Relaxed structures: R-3m NaLuS2(10-14) on P4mm BaTiO3(110)

3 cells of NaLuS2(10-14) on 4 of BaTiO3(110), with [20-2-1] along [001]; the film is strained by +2.0% and −3.0% in the plane and +0.3% along its normal. The learned potential PET-MAD placed the film on the substrate, for up to three pairs of terminations. DFT then relaxed up to 6 Å on each side of the interface, with the rest of the substrate held and the rest of the film rigid, and the same atoms of each slab alone.

The interface (28 Ba, 21 Lu, 21 Na, 84 O, 42 S and 28 Ti atoms), relaxed in r2SCAN+rVV10:
224
Lattice="8.0758 0 0 0 11.2463 0 0 0 51.84" pbc="T T F"
O 1.973 1.396 6.746
O 6.011 1.396 6.746
O 1.973 7.019 6.746
O 6.011 7.019 6.746
Ba 4.036 5.618 7.767
Ba 8.074 5.618 7.767
Ba 4.036 11.241 7.767
Ba 8.074 11.241 7.767
O 3.964 2.929 7.929
O 8.002 2.929 7.929
O 3.964 8.552 7.929
O 8.002 8.552 7.929
Ti 2.059 2.592 8.01
Ti 6.097 2.592 8.01
Ti 2.059 8.215 8.01
Ti 6.097 8.215 8.01
O 1.956 4.353 9.252
O 5.994 4.353 9.252
O 1.956 9.976 9.252
O 5.994 9.976 9.252
O 1.985 1.456 9.416
O 6.023 1.456 9.416
O 1.985 7.079 9.416
O 6.023 7.079 9.416
Ti 2.103 5.542 10.722
Ti 6.141 5.542 10.722
O 3.947 5.612 10.72
O 7.985 5.612 10.72
Ti 2.103 11.165 10.722
O 3.947 11.236 10.72
Ti 6.141 11.165 10.722
O 7.985 11.236 10.72
Ba 0.016 2.79 10.766
Ba 4.054 2.79 10.766
Ba 0.016 8.413 10.766
Ba 4.054 8.413 10.766
O 1.974 1.406 12.148
O 6.012 1.406 12.148
O 1.974 4.217 12.148
O 6.012 4.217 12.148
O 1.974 7.029 12.148
O 6.012 7.029 12.148
O 1.974 9.841 12.148
O 6.012 9.841 12.148
Ba 0.013 0 13.554
Ba 4.051 0 13.554
Ti 2.087 2.812 13.554
O 3.953 2.812 13.554
Ti 6.125 2.812 13.554
O 7.991 2.812 13.554
Ba 0.013 5.623 13.554
Ba 4.051 5.623 13.554
Ti 2.087 8.435 13.554
O 3.953 8.435 13.554
Ti 6.125 8.435 13.554
O 7.991 8.435 13.554
O 1.974 1.406 14.96
O 6.012 1.406 14.96
O 1.974 4.217 14.96
O 6.012 4.217 14.96
O 1.974 7.029 14.96
O 6.012 7.029 14.96
O 1.974 9.841 14.96
O 6.012 9.841 14.96
Ti 2.087 0 16.366
O 3.953 0 16.366
Ti 6.125 0 16.366
O 7.991 0 16.366
Ba 0.013 2.812 16.366
Ba 4.051 2.812 16.366
Ti 2.087 5.623 16.366
O 3.953 5.623 16.366
Ti 6.125 5.623 16.366
O 7.991 5.623 16.366
Ba 0.013 8.435 16.366
Ba 4.051 8.435 16.366
O 1.974 1.406 17.771
O 6.012 1.406 17.771
O 1.974 4.217 17.771
O 6.012 4.217 17.771
O 1.974 7.029 17.771
O 6.012 7.029 17.771
O 1.974 9.841 17.771
O 6.012 9.841 17.771
Ba 0.013 0 19.177
Ba 4.051 0 19.177
Ti 2.087 2.812 19.177
O 3.953 2.812 19.177
Ti 6.125 2.812 19.177
O 7.991 2.812 19.177
Ba 0.013 5.623 19.177
Ba 4.051 5.623 19.177
Ti 2.087 8.435 19.177
O 3.953 8.435 19.177
Ti 6.125 8.435 19.177
O 7.991 8.435 19.177
O 6.008 1.447 20.538
O 1.972 1.461 20.573
O 6.015 4.25 20.607
O 1.979 4.253 20.613
O 1.966 7.063 20.577
O 6.004 7.072 20.552
O 1.976 9.854 20.625
O 6.011 9.854 20.637
Ba 0.006 2.812 21.931
Ba 4.059 2.816 21.905
O 3.93 0.021 22.013
O 7.982 0.02 22.014
Ti 2.102 5.614 21.963
Ti 6.153 5.598 21.995
O 3.929 5.673 21.988
O 7.991 5.657 21.989
Ba 0.015 8.463 21.98
Ba 4.054 8.463 21.994
Ti 2.1 11.176 22.047
Ti 6.146 11.191 22.05
O 6 1.507 23.24
O 1.965 7.12 23.338
O 6.048 7.165 23.297
O 1.967 1.442 23.393
O 1.953 4.413 23.496
O 5.971 4.437 23.462
O 1.95 9.993 23.518
O 5.983 10.064 23.572
Ti 6.087 2.689 24.604
Ti 2.121 2.806 24.568
O 3.988 2.931 24.622
O 7.941 2.958 24.608
Ti 2.05 8.26 24.723
Ti 6.156 8.295 24.715
O 3.896 8.558 24.768
O 8.027 8.602 24.782
Ba 8.036 5.609 25.032
Ba 4.065 5.686 24.987
Ba 4.019 0.106 25.122
Ba 0.044 0.185 25.151
O 6.02 1.55 25.948
O 6.038 7.091 25.976
O 1.939 6.987 26.052
O 1.885 2.034 26.156
S 3.805 4.601 27.929
Na 5.993 2.572 28.129
Lu 2.013 2.648 28.182
S 0.116 4.615 28.203
Lu 2.03 6.588 28.186
Na 5.991 6.598 28.247
S 3.849 0.759 28.303
S 3.863 8.443 28.258
S 0.13 0.724 28.433
S 0.135 8.456 28.426
Na 5.976 10.207 28.562
Lu 2.075 10.201 28.746
S 1.911 2.728 30.938
Na 4.069 4.595 30.942
S 1.919 6.463 30.942
Lu 0.06 4.598 31.003
Lu 0.025 0.882 31.114
Na 4.095 0.895 31.121
S 6.241 2.738 31.14
Lu 0.03 8.309 31.108
Na 4.095 8.303 31.109
S 6.239 6.456 31.15
S 1.925 10.219 31.226
S 6.245 10.219 31.231
S 0.017 0.84 33.771
S 0.017 4.589 33.771
S 0.017 8.338 33.771
S 4.307 0.862 33.95
Na 2.162 2.725 33.86
Lu 6.2 2.726 33.86
S 4.307 4.611 33.95
Na 2.162 6.474 33.86
Lu 6.2 6.475 33.86
S 4.307 8.36 33.95
Na 2.162 10.222 33.86
Lu 6.2 10.223 33.86
S 6.168 2.715 36.543
S 6.168 6.463 36.543
S 6.168 10.212 36.543
Na 0.237 0.851 36.632
Lu 4.275 0.851 36.632
Na 0.237 4.599 36.632
Lu 4.275 4.6 36.632
Na 0.237 8.348 36.632
Lu 4.275 8.349 36.632
S 2.382 2.737 36.722
S 2.382 6.485 36.722
S 2.382 10.234 36.722
S 4.244 0.84 39.315
S 4.244 4.589 39.315
S 4.244 8.338 39.315
Lu 2.35 2.726 39.404
Na 6.388 2.725 39.404
Lu 2.35 6.475 39.404
Na 6.388 6.474 39.404
Lu 2.35 10.223 39.404
Na 6.388 10.222 39.404
S 0.457 0.862 39.494
S 0.457 4.611 39.494
S 0.457 8.36 39.494
S 2.321 2.729 42.096
S 2.321 6.478 42.096
S 2.321 10.227 42.096
Lu 0.449 0.854 42.192
Na 4.441 0.854 42.208
S 6.604 2.729 42.186
Lu 0.449 4.603 42.192
Na 4.441 4.603 42.208
S 6.604 6.478 42.186
Lu 0.449 8.352 42.192
Na 4.441 8.352 42.208
S 6.604 10.227 42.186
Lu 6.464 2.729 44.761
Lu 6.464 6.478 44.761
Lu 6.464 10.227 44.761
S 0.308 0.853 44.868
S 0.308 4.602 44.868
S 0.308 8.351 44.868
Na 2.555 2.728 44.974
Na 2.555 6.477 44.974
Na 2.555 10.226 44.974
S 4.704 0.854 45.089
S 4.704 4.602 45.089
S 4.704 8.351 45.089

The strained slab of R-3m NaLuS2(10-14) alone (21 Lu, 21 Na and 42 S atoms), relaxed in r2SCAN+rVV10:
84
Lattice="8.0758 0 0 0 11.2463 0 0 0 30.24" pbc="T T F"
S 3.837 0.857 6.667
S 3.837 4.606 6.667
S 3.837 8.355 6.667
Na 5.995 2.732 6.769
Na 5.995 6.481 6.769
Na 5.995 10.229 6.769
S 0.178 0.857 6.883
S 0.178 4.606 6.883
S 0.178 8.354 6.883
Lu 2.08 2.732 7
Lu 2.08 6.48 7
Lu 2.08 10.229 7
Na 4.117 0.858 9.546
Na 4.117 4.607 9.546
Na 4.117 8.356 9.546
Lu 0.036 0.857 9.567
S 1.944 2.732 9.566
Lu 0.036 4.606 9.567
S 1.944 6.48 9.566
Lu 0.036 8.354 9.567
S 1.944 10.229 9.566
S 6.252 2.732 9.662
S 6.252 6.481 9.662
S 6.252 10.229 9.662
S 0.026 0.85 12.261
Na 2.171 2.735 12.35
Lu 6.209 2.736 12.35
S 0.026 4.599 12.261
Na 2.171 6.484 12.35
Lu 6.209 6.484 12.35
S 0.026 8.348 12.261
Na 2.171 10.232 12.35
Lu 6.209 10.233 12.35
S 4.315 0.872 12.44
S 4.315 4.621 12.44
S 4.315 8.37 12.44
S 6.177 2.724 15.033
S 6.177 6.473 15.033
S 6.177 10.222 15.033
Na 0.246 0.86 15.122
Lu 4.284 0.861 15.122
Na 0.246 4.609 15.122
Lu 4.284 4.61 15.122
Na 0.246 8.358 15.122
Lu 4.284 8.359 15.122
S 2.391 2.747 15.212
S 2.391 6.495 15.212
S 2.391 10.244 15.212
S 4.253 0.85 17.805
S 4.253 4.599 17.805
S 4.253 8.348 17.805
Lu 2.359 2.736 17.894
Na 6.397 2.735 17.894
Lu 2.359 6.484 17.894
Na 6.397 6.484 17.894
Lu 2.359 10.233 17.894
Na 6.397 10.232 17.894
S 0.466 0.872 17.984
S 0.466 4.621 17.984
S 0.466 8.37 17.984
S 2.33 2.739 20.586
S 2.33 6.488 20.586
S 2.33 10.237 20.586
Lu 0.458 0.864 20.682
Na 4.45 0.864 20.698
S 6.612 2.739 20.676
Lu 0.458 4.613 20.682
Na 4.45 4.613 20.698
S 6.612 6.488 20.676
Lu 0.458 8.361 20.682
Na 4.45 8.362 20.698
S 6.612 10.237 20.676
Lu 6.472 2.739 23.251
Lu 6.472 6.488 23.251
Lu 6.472 10.237 23.251
S 0.317 0.863 23.358
S 0.317 4.612 23.358
S 0.317 8.361 23.358
Na 2.564 2.738 23.465
Na 2.564 6.487 23.465
Na 2.564 10.236 23.465
S 4.713 0.864 23.58
S 4.713 4.612 23.58
S 4.713 8.361 23.58
